Relaxed structures: amorphous Lu0.6P0.4O1.9 on 4H-SiC

The learned potential PET-MAD made the insulator by melting and quenching. DFT then relaxed each cell, the stacks only partly.

A periodic stack with two interfaces, and hydrogen caps where the channel is cut (C120H24Lu19O73P13Si120), relaxed in r2SCAN:
369
Lattice="9.2284 5.328 0 -9.2284 5.328 0 0 0 44.4909" pbc="T T T"
Si -6.174 5.256 0.024
Si -0.037 5.342 0.007
Si 3.043 5.312 0.015
Si -1.578 2.674 0.075
Si -9.153 5.29 0.064
Si 1.563 7.947 0.086
C 3.012 1.749 0.543
C -0.038 1.749 0.635
C -4.63 4.408 0.597
C 1.497 4.415 0.634
C 4.604 4.409 0.633
C 7.704 4.458 0.59
C -3.076 7.114 0.584
C 6.135 7.087 0.604
C -1.569 4.433 0.652
C -0.028 7.102 0.664
C 3.103 7.072 0.675
C 1.551 9.729 0.716
Si -0.007 1.773 2.526
Si 3.064 1.776 2.48
Si -4.618 4.431 2.489
Si -1.545 4.446 2.518
Si 1.532 4.437 2.51
Si 4.613 4.437 2.5
Si 7.692 4.445 2.497
Si -3.071 7.111 2.479
Si -0.009 7.106 2.517
Si 3.087 7.104 2.518
Si 6.143 7.104 2.498
Si 1.543 9.762 2.553
C -1.538 0.888 3.142
C 1.538 0.888 3.142
C -6.152 3.552 3.142
C -3.076 3.552 3.142
C 0 3.552 3.142
C 3.076 3.552 3.142
C 6.152 3.552 3.142
C -4.614 6.216 3.142
C -1.538 6.216 3.142
C 1.538 6.216 3.142
C 4.614 6.216 3.142
C 0 8.88 3.142
Si -1.538 0.888 5.036
Si 1.538 0.888 5.036
Si -6.152 3.552 5.036
Si -3.076 3.552 5.036
Si 0 3.552 5.036
Si 3.076 3.552 5.036
Si 6.152 3.552 5.036
Si -4.614 6.216 5.036
Si -1.538 6.216 5.036
Si 1.538 6.216 5.036
Si 4.614 6.216 5.036
Si 0 8.88 5.036
C -3.076 1.776 5.666
C 0 1.776 5.666
C 3.076 1.776 5.666
C -7.69 4.44 5.666
C -4.614 4.44 5.666
C -1.538 4.44 5.666
C 1.538 4.44 5.666
C 4.614 4.44 5.666
C 7.69 4.44 5.666
C -3.076 7.104 5.666
C 0 7.104 5.666
C 3.076 7.104 5.666
Si -3.076 1.776 7.554
Si 0 1.776 7.554
Si 3.076 1.776 7.554
Si -7.69 4.44 7.554
Si -4.614 4.44 7.554
Si -1.538 4.44 7.554
Si 1.538 4.44 7.554
Si 4.614 4.44 7.554
Si 7.69 4.44 7.554
Si -3.076 7.104 7.554
Si 0 7.104 7.554
Si 3.076 7.104 7.554
C 0 0 8.178
C -4.614 2.664 8.178
C -1.538 2.664 8.178
C 1.538 2.664 8.178
C 4.614 2.664 8.178
C -6.152 5.328 8.178
C -3.076 5.328 8.178
C 0 5.328 8.178
C 3.076 5.328 8.178
C 6.152 5.328 8.178
C -1.538 7.992 8.178
C 1.538 7.992 8.178
Si 0 0 10.071
Si -4.614 2.664 10.071
Si -1.538 2.664 10.071
Si 1.538 2.664 10.071
Si 4.614 2.664 10.071
Si -6.152 5.328 10.071
Si -3.076 5.328 10.071
Si 0 5.328 10.071
Si 3.076 5.328 10.071
Si 6.152 5.328 10.071
Si -1.538 7.992 10.071
Si 1.538 7.992 10.071
C -3.076 1.776 10.702
C 0 1.776 10.702
C 3.076 1.776 10.702
C -7.69 4.44 10.702
C -4.614 4.44 10.702
C -1.538 4.44 10.702
C 1.538 4.44 10.702
C 4.614 4.44 10.702
C 7.69 4.44 10.702
C -3.076 7.104 10.702
C 0 7.104 10.702
C 3.076 7.104 10.702
H -3.076 1.776 11.772
H 0 1.776 11.772
H 3.076 1.776 11.772
H -7.69 4.44 11.772
H -4.614 4.44 11.772
H -1.538 4.44 11.772
H 1.538 4.44 11.772
H 4.614 4.44 11.772
H 7.69 4.44 11.772
H -3.076 7.104 11.772
H 0 7.104 11.772
H 3.076 7.104 11.772
H -3.076 1.776 15.632
H 0 1.776 15.632
H 3.076 1.776 15.632
H -7.69 4.44 15.632
H -4.614 4.44 15.632
H -1.538 4.44 15.632
H 1.538 4.44 15.632
H 4.614 4.44 15.632
H 7.69 4.44 15.632
H -3.076 7.104 15.632
H 0 7.104 15.632
H 3.076 7.104 15.632
C -3.076 1.776 16.702
C 0 1.776 16.702
C 3.076 1.776 16.702
C -7.69 4.44 16.702
C -4.614 4.44 16.702
C -1.538 4.44 16.702
C 1.538 4.44 16.702
C 4.614 4.44 16.702
C 7.69 4.44 16.702
C -3.076 7.104 16.702
C 0 7.104 16.702
C 3.076 7.104 16.702
Si 0 0 17.333
Si -4.614 2.664 17.333
Si -1.538 2.664 17.333
Si 1.538 2.664 17.333
Si 4.614 2.664 17.333
Si -6.152 5.328 17.333
Si -3.076 5.328 17.333
Si 0 5.328 17.333
Si 3.076 5.328 17.333
Si 6.152 5.328 17.333
Si -1.538 7.992 17.333
Si 1.538 7.992 17.333
C 0 0 19.227
C -4.614 2.664 19.227
C -1.538 2.664 19.227
C 1.538 2.664 19.227
C 4.614 2.664 19.227
C -6.152 5.328 19.227
C -3.076 5.328 19.227
C 0 5.328 19.227
C 3.076 5.328 19.227
C 6.152 5.328 19.227
C -1.538 7.992 19.227
C 1.538 7.992 19.227
Si -3.076 1.776 19.85
Si 0 1.776 19.85
Si 3.076 1.776 19.85
Si -7.69 4.44 19.85
Si -4.614 4.44 19.85
Si -1.538 4.44 19.85
Si 1.538 4.44 19.85
Si 4.614 4.44 19.85
Si 7.69 4.44 19.85
Si -3.076 7.104 19.85
Si 0 7.104 19.85
Si 3.076 7.104 19.85
C -3.076 1.776 21.738
C 0 1.776 21.738
C 3.076 1.776 21.738
C -7.69 4.44 21.738
C -4.614 4.44 21.738
C -1.538 4.44 21.738
C 1.538 4.44 21.738
C 4.614 4.44 21.738
C 7.69 4.44 21.738
C -3.076 7.104 21.738
C 0 7.104 21.738
C 3.076 7.104 21.738
Si -1.538 0.888 22.369
Si 1.538 0.888 22.369
Si -6.152 3.552 22.369
Si -3.076 3.552 22.369
Si 0 3.552 22.369
Si 3.076 3.552 22.369
Si 6.152 3.552 22.369
Si -4.614 6.216 22.369
Si -1.538 6.216 22.369
Si 1.538 6.216 22.369
Si 4.614 6.216 22.369
Si 0 8.88 22.369
C -1.538 0.888 24.262
C 1.538 0.888 24.262
C -6.152 3.552 24.262
C -3.076 3.552 24.262
C 0 3.552 24.262
C 3.076 3.552 24.262
C 6.152 3.552 24.262
C -4.614 6.216 24.262
C -1.538 6.216 24.262
C 1.538 6.216 24.262
C 4.614 6.216 24.262
C 0 8.88 24.262
Si -3.071 1.774 24.906
Si -0.004 1.789 24.912
Si 3.082 1.782 24.932
Si -4.605 4.44 24.887
Si -1.54 4.449 24.886
Si 1.538 4.441 24.892
Si 4.615 4.445 24.919
Si -7.688 4.452 24.906
Si 7.696 4.452 24.906
Si -3.075 7.113 24.899
Si 0.01 7.105 24.886
Si 3.075 7.108 24.885
C -4.567 4.42 26.742
C -1.533 4.465 26.738
C 0.044 7.103 26.744
C 3.079 7.106 26.734
C -0.011 1.812 26.804
C 1.535 4.432 26.758
C 4.619 4.449 26.805
C -7.677 4.476 26.787
C 7.725 4.462 26.795
C -3.054 7.135 26.764
C 6.174 7.085 26.787
C -6.127 7.105 26.851
Si 0.024 0.055 27.435
Si -1.573 2.731 27.446
Si 1.536 2.692 27.437
Si -6.08 5.285 27.429
Si 0.002 5.338 27.376
Si -3.05 5.38 27.426
Si 3.042 5.352 27.425
Si -1.48 8.001 27.361
Si 1.582 8.037 27.418
Si 4.614 7.977 27.368
Si 4.67 2.697 27.492
Si 6.175 5.32 27.458
O -5.886 5.175 29.023
O -0.001 5.295 29.012
O -3.043 5.42 29.021
O 2.938 5.375 29.023
O 4.622 7.852 28.982
O -1.34 7.974 28.956
O 1.62 8.097 29.007
O 0.044 0.259 29.072
O 1.504 2.695 29.093
O -1.676 2.932 29.053
O 6.154 5.199 29.101
O -4.491 8.013 29.135
Lu -6.167 6.916 30.076
Lu 4.525 6.009 30.214
Lu 0.314 7.044 30.204
Lu -3.597 3.875 30.312
Lu -0.138 3.601 30.4
Lu -2.558 8.706 30.547
P 0.053 0.296 30.656
O -7.741 5.787 31.128
O -0.628 9.672 31.078
O -0.705 1.553 31.157
O -1.362 7.143 31.353
O 5.425 7.382 31.483
O 4.712 4.483 31.728
O 0.89 5.386 31.686
O -1.789 4.008 31.759
O 3.279 2.427 32.02
O -4.297 5.054 32.125
O -3.48 7.776 32.395
P 4.472 3.26 32.64
Lu -2.201 5.941 32.692
Lu -2.368 2.166 32.839
P 0.979 5.254 33.241
O 7.319 5.382 33.358
O 1.141 3.778 33.54
P -4.579 4.731 33.648
O 1.969 6.253 33.849
Lu 2.261 1.828 33.906
O -0.367 5.827 33.901
O 0.267 1.026 34.027
O -3.985 3.362 33.96
O -6.014 5.084 33.977
O 0.1 9.139 33.996
O 4.069 3.41 34.068
P 8.593 5.139 34.142
O -3.654 5.775 34.425
Lu 0.646 7.424 35.16
O 8.071 5.157 35.672
O -1.682 7.985 35.868
O 2.686 1.999 36.013
O -1.472 4.595 36.211
O 0.532 3.108 36.382
O 2.631 4.48 36.438
Lu -2.911 6.1 36.438
P -1.271 9.258 36.669
P 2.052 3.056 36.863
O 1.843 6.873 36.974
O 0.174 8.929 37.101
P -0.733 3.696 37.202
O 4.239 6.206 37.404
P 2.783 5.721 37.543
O -1.541 2.474 37.578
O -4.148 4.897 37.612
O 7.042 4.479 37.724
O 2.152 2.853 38.344
O -0.161 4.516 38.323
Lu 6.15 6.476 38.29
O -2.285 6.989 38.276
O -6.006 3.86 38.864
Lu 1.343 8.307 38.911
P -4.578 4.352 38.968
O -3.647 3.181 39.439
P -2.005 7.348 39.702
Lu 1.543 4.515 39.764
O -0.767 8.308 39.877
O -4.366 5.41 40.091
O 1.582 6.609 40.139
O 6.054 5.757 40.191
O -3.125 8.143 40.371
O 3.447 4.159 40.516
O -1.589 6.108 40.514
O -0.285 3.657 40.897
Lu -5.191 7.53 40.904
O 1.269 9.418 40.922
O -0.613 1.247 41.149
O -7.129 6.417 41.089
Lu -2.596 4.333 41.198
Lu 7.454 4.646 41.309
Lu 4.336 5.988 41.529
Lu 0.227 7.093 41.761
P -0.266 2.508 41.888
P -7.521 5.187 41.87
O 1.003 2.644 42.808
O 6.078 5.272 42.83
O 4.692 7.818 42.754
O -4.728 7.902 42.838
O -1.374 8.236 42.8
O -1.51 2.772 42.856
O -6.314 4.995 42.857
O -8.785 5.272 42.894
O -3.167 5.285 42.868
O 2.992 5.28 42.927
O -0.117 5.389 42.904
O 1.625 7.913 43.002
Si 4.583 2.65 44.423
Si -1.527 8.026 44.419
Si 4.596 7.957 44.362
Si 1.441 2.673 44.478
Si -3.105 5.335 44.46
Si 6.121 5.309 44.464

A periodic stack with two interfaces, and hydrogen caps where the channel is cut (C120H24Lu19O73P13Si120), relaxed in r2SCAN:
369
Lattice="9.2284 5.328 0 -9.2284 5.328 0 0 0 43.8244" pbc="T T T"
Si -0.034 5.31 0.047
Si 6.192 5.3 0
Si -1.487 7.967 0.028
Si 1.506 7.997 0.015
Si -6.149 5.309 0.103
Si -3.075 5.3 0.083
Si -4.613 2.669 0.153
C 0.008 1.775 0.623
C -7.686 4.444 0.64
C -1.561 4.403 0.633
C 1.552 4.433 0.599
C 4.618 4.419 0.564
C -6.12 7.107 0.552
C -3.068 7.086 0.602
C 3.075 7.114 0.639
C 6.155 7.092 0.613
C -1.516 9.761 0.644
C -4.612 4.435 0.715
C 0.016 7.08 0.699
Si -3.07 1.772 2.514
Si -0.001 1.777 2.497
Si 3.082 1.782 2.491
Si -1.542 4.43 2.518
Si 1.543 4.437 2.494
Si 4.612 4.43 2.491
Si -3.075 7.101 2.51
Si 0.005 7.1 2.535
Si 3.071 7.102 2.528
Si -1.531 9.769 2.513
Si 1.534 9.768 2.525
Si -4.613 4.438 2.573
C -1.538 0.888 3.142
C 1.538 0.888 3.142
C -6.152 3.552 3.142
C -3.076 3.552 3.142
C 0 3.552 3.142
C 3.076 3.552 3.142
C 6.152 3.552 3.142
C -4.614 6.216 3.142
C -1.538 6.216 3.142
C 1.538 6.216 3.142
C 4.614 6.216 3.142
C 0 8.88 3.142
Si -1.538 0.888 5.036
Si 1.538 0.888 5.036
Si -6.152 3.552 5.036
Si -3.076 3.552 5.036
Si 0 3.552 5.036
Si 3.076 3.552 5.036
Si 6.152 3.552 5.036
Si -4.614 6.216 5.036
Si -1.538 6.216 5.036
Si 1.538 6.216 5.036
Si 4.614 6.216 5.036
Si 0 8.88 5.036
C -3.076 1.776 5.666
C 0 1.776 5.666
C 3.076 1.776 5.666
C -7.69 4.44 5.666
C -4.614 4.44 5.666
C -1.538 4.44 5.666
C 1.538 4.44 5.666
C 4.614 4.44 5.666
C 7.69 4.44 5.666
C -3.076 7.104 5.666
C 0 7.104 5.666
C 3.076 7.104 5.666
Si -3.076 1.776 7.554
Si 0 1.776 7.554
Si 3.076 1.776 7.554
Si -7.69 4.44 7.554
Si -4.614 4.44 7.554
Si -1.538 4.44 7.554
Si 1.538 4.44 7.554
Si 4.614 4.44 7.554
Si 7.69 4.44 7.554
Si -3.076 7.104 7.554
Si 0 7.104 7.554
Si 3.076 7.104 7.554
C 0 0 8.178
C -4.614 2.664 8.178
C -1.538 2.664 8.178
C 1.538 2.664 8.178
C 4.614 2.664 8.178
C -6.152 5.328 8.178
C -3.076 5.328 8.178
C 0 5.328 8.178
C 3.076 5.328 8.178
C 6.152 5.328 8.178
C -1.538 7.992 8.178
C 1.538 7.992 8.178
Si 0 0 10.071
Si -4.614 2.664 10.071
Si -1.538 2.664 10.071
Si 1.538 2.664 10.071
Si 4.614 2.664 10.071
Si -6.152 5.328 10.071
Si -3.076 5.328 10.071
Si 0 5.328 10.071
Si 3.076 5.328 10.071
Si 6.152 5.328 10.071
Si -1.538 7.992 10.071
Si 1.538 7.992 10.071
C -3.076 1.776 10.702
C 0 1.776 10.702
C 3.076 1.776 10.702
C -7.69 4.44 10.702
C -4.614 4.44 10.702
C -1.538 4.44 10.702
C 1.538 4.44 10.702
C 4.614 4.44 10.702
C 7.69 4.44 10.702
C -3.076 7.104 10.702
C 0 7.104 10.702
C 3.076 7.104 10.702
H -3.076 1.776 11.772
H 0 1.776 11.772
H 3.076 1.776 11.772
H -7.69 4.44 11.772
H -4.614 4.44 11.772
H -1.538 4.44 11.772
H 1.538 4.44 11.772
H 4.614 4.44 11.772
H 7.69 4.44 11.772
H -3.076 7.104 11.772
H 0 7.104 11.772
H 3.076 7.104 11.772
H -3.076 1.776 15.632
H 0 1.776 15.632
H 3.076 1.776 15.632
H -7.69 4.44 15.632
H -4.614 4.44 15.632
H -1.538 4.44 15.632
H 1.538 4.44 15.632
H 4.614 4.44 15.632
H 7.69 4.44 15.632
H -3.076 7.104 15.632
H 0 7.104 15.632
H 3.076 7.104 15.632
C -3.076 1.776 16.702
C 0 1.776 16.702
C 3.076 1.776 16.702
C -7.69 4.44 16.702
C -4.614 4.44 16.702
C -1.538 4.44 16.702
C 1.538 4.44 16.702
C 4.614 4.44 16.702
C 7.69 4.44 16.702
C -3.076 7.104 16.702
C 0 7.104 16.702
C 3.076 7.104 16.702
Si 0 0 17.333
Si -4.614 2.664 17.333
Si -1.538 2.664 17.333
Si 1.538 2.664 17.333
Si 4.614 2.664 17.333
Si -6.152 5.328 17.333
Si -3.076 5.328 17.333
Si 0 5.328 17.333
Si 3.076 5.328 17.333
Si 6.152 5.328 17.333
Si -1.538 7.992 17.333
Si 1.538 7.992 17.333
C 0 0 19.227
C -4.614 2.664 19.227
C -1.538 2.664 19.227
C 1.538 2.664 19.227
C 4.614 2.664 19.227
C -6.152 5.328 19.227
C -3.076 5.328 19.227
C 0 5.328 19.227
C 3.076 5.328 19.227
C 6.152 5.328 19.227
C -1.538 7.992 19.227
C 1.538 7.992 19.227
Si -3.076 1.776 19.85
Si 0 1.776 19.85
Si 3.076 1.776 19.85
Si -7.69 4.44 19.85
Si -4.614 4.44 19.85
Si -1.538 4.44 19.85
Si 1.538 4.44 19.85
Si 4.614 4.44 19.85
Si 7.69 4.44 19.85
Si -3.076 7.104 19.85
Si 0 7.104 19.85
Si 3.076 7.104 19.85
C -3.076 1.776 21.738
C 0 1.776 21.738
C 3.076 1.776 21.738
C -7.69 4.44 21.738
C -4.614 4.44 21.738
C -1.538 4.44 21.738
C 1.538 4.44 21.738
C 4.614 4.44 21.738
C 7.69 4.44 21.738
C -3.076 7.104 21.738
C 0 7.104 21.738
C 3.076 7.104 21.738
Si -1.538 0.888 22.369
Si 1.538 0.888 22.369
Si -6.152 3.552 22.369
Si -3.076 3.552 22.369
Si 0 3.552 22.369
Si 3.076 3.552 22.369
Si 6.152 3.552 22.369
Si -4.614 6.216 22.369
Si -1.538 6.216 22.369
Si 1.538 6.216 22.369
Si 4.614 6.216 22.369
Si 0 8.88 22.369
C -1.538 0.888 24.262
C 1.538 0.888 24.262
C -6.152 3.552 24.262
C -3.076 3.552 24.262
C 0 3.552 24.262
C 3.076 3.552 24.262
C 6.152 3.552 24.262
C -4.614 6.216 24.262
C -1.538 6.216 24.262
C 1.538 6.216 24.262
C 4.614 6.216 24.262
C 0 8.88 24.262
Si -3.078 7.101 24.821
Si 0.007 1.785 24.93
Si 3.076 1.78 24.885
Si -7.695 4.444 24.903
Si -4.62 4.433 24.881
Si -1.541 4.435 24.86
Si 1.539 4.439 24.901
Si 4.613 4.449 24.917
Si 0.007 7.107 24.88
Si 3.071 7.105 24.901
Si 6.148 7.1 24.905
Si -1.536 9.764 24.881
C -1.558 4.442 26.709
C -3.088 7.096 26.657
C 3.086 1.798 26.771
C -4.632 4.431 26.76
C 1.535 4.445 26.774
C -7.713 4.472 26.8
C 0.007 7.116 26.757
C 3.057 7.122 26.768
C 6.146 7.091 26.799
C -1.538 9.748 26.787
C 0.012 1.805 26.887
C 4.619 4.457 26.87
Si -3.09 5.314 27.247
Si -1.553 7.937 27.279
Si -4.594 7.981 27.321
Si 1.596 2.711 27.449
Si -0.036 5.317 27.357
Si 6.187 5.33 27.421
Si 9.207 5.336 27.418
Si -6.156 5.355 27.415
Si 1.535 8.025 27.426
Si 4.586 7.981 27.413
Si -1.573 2.718 27.451
Si 3.037 5.37 27.486
O -0.164 5.35 28.935
O -3.132 5.544 28.925
O -1.753 2.846 29.026
O -6.158 5.413 29.005
O -1.812 7.692 28.95
O -4.306 7.795 28.993
O 4.534 7.994 29.043
O 1.967 2.836 29.09
O 6.451 5.304 29.131
O 8.977 5.285 29.099
O 2.916 5.454 29.073
O 1.527 8.085 29.063
P -3.086 6.975 29.496
P 7.753 5.248 30.072
Lu 1.222 6.213 30.146
Lu -6.129 3.885 30.388
Lu -3.157 2.451 30.491
P 1.929 2.86 30.641
O -1.401 9.302 30.887
O -1.586 1.058 31.035
O -3.092 6.903 31
O 1.053 1.717 31.061
O 1.312 4.194 31.122
O 3.312 2.792 31.371
O -4.137 4.069 31.361
O 2.642 7.313 31.551
O -0.164 6.412 31.935
O 4.73 5.969 32.024
O -6.534 5.061 32.117
Lu -1.55 7.851 32.382
Lu -4.572 5.729 32.571
P 3.497 6.681 32.634
Lu 4.344 3.943 32.94
Lu 1.171 0.902 32.974
Lu 0.64 4.856 33.091
O 2.703 5.498 33.312
O -3.512 7.712 33.41
O 8.482 5.399 33.581
O 0.634 2.852 33.733
O 3.854 7.686 33.69
O -2.416 1.966 34.1
O -3.34 4.813 34.163
O -6.13 6.622 34.199
P 7.336 5.899 34.448
O -0.868 8.078 34.448
O 6.188 4.874 34.473
O -0.853 4.975 34.691
O 3.729 3.491 35.1
Lu -4.178 2.805 35.338
P -2.286 5.045 35.263
P 3.057 2.133 35.474
Lu -0.38 2.823 35.601
Lu -3.166 8.283 35.624
O 1.097 9.26 35.551
O -5.613 4.523 35.666
P -0.159 8.247 35.772
O -1.281 0.813 35.901
O 1.683 2.156 36.093
O -2.371 3.789 36.147
O -2.562 6.277 36.093
O 0.35 6.959 36.338
P 2.472 9.185 36.388
O 2.833 7.708 36.5
O -5.21 7.035 36.685
O -1.148 8.913 36.717
O 5.342 6.581 36.92
O 5.617 3.977 37.437
O 1.997 4.513 37.514
O -0.275 3.325 37.719
O -6.971 4.539 37.74
O -4.298 3.433 37.883
Lu 7.247 5.314 37.868
Lu 1.578 6.677 38.038
Lu 3.793 3.469 38.153
P 4.972 7.281 38.233
Lu -5.041 5.365 38.283
P 0.937 3.807 38.469
O 3.675 6.753 38.928
O 1.651 2.687 39.217
O 6.076 6.881 39.241
O 0.606 5 39.382
O 8.523 5.464 39.521
O -4.687 7.165 39.58
O 0.716 7.643 39.622
O 4.414 4.193 40.137
O -2.597 8.42 40.139
O -4.72 4.393 40.197
P -4.02 8.224 40.55
Lu -0.474 9.008 40.776
Lu -0.002 1.744 40.915
Lu 4.855 6.186 41.002
Lu 1.22 6.177 41.16
P -4.651 4.425 41.677
O -4.392 7.9 42.027
O -1.521 2.537 42.131
O 1.508 2.577 42.143
O -4.628 2.912 42.21
O -5.912 5.116 42.246
O -3.378 5.118 42.218
O -9.152 5.328 42.18
O 6.185 5.304 42.206
O 3.099 5.589 42.158
O 1.43 8.009 42.222
O -0.15 5.272 42.277
O -1.399 7.928 42.282
Si -1.523 2.636 43.745
Si 1.534 2.656 43.743
Si -4.562 7.978 43.747
Si -9.216 5.332 43.819
Si 3.075 5.347 43.808
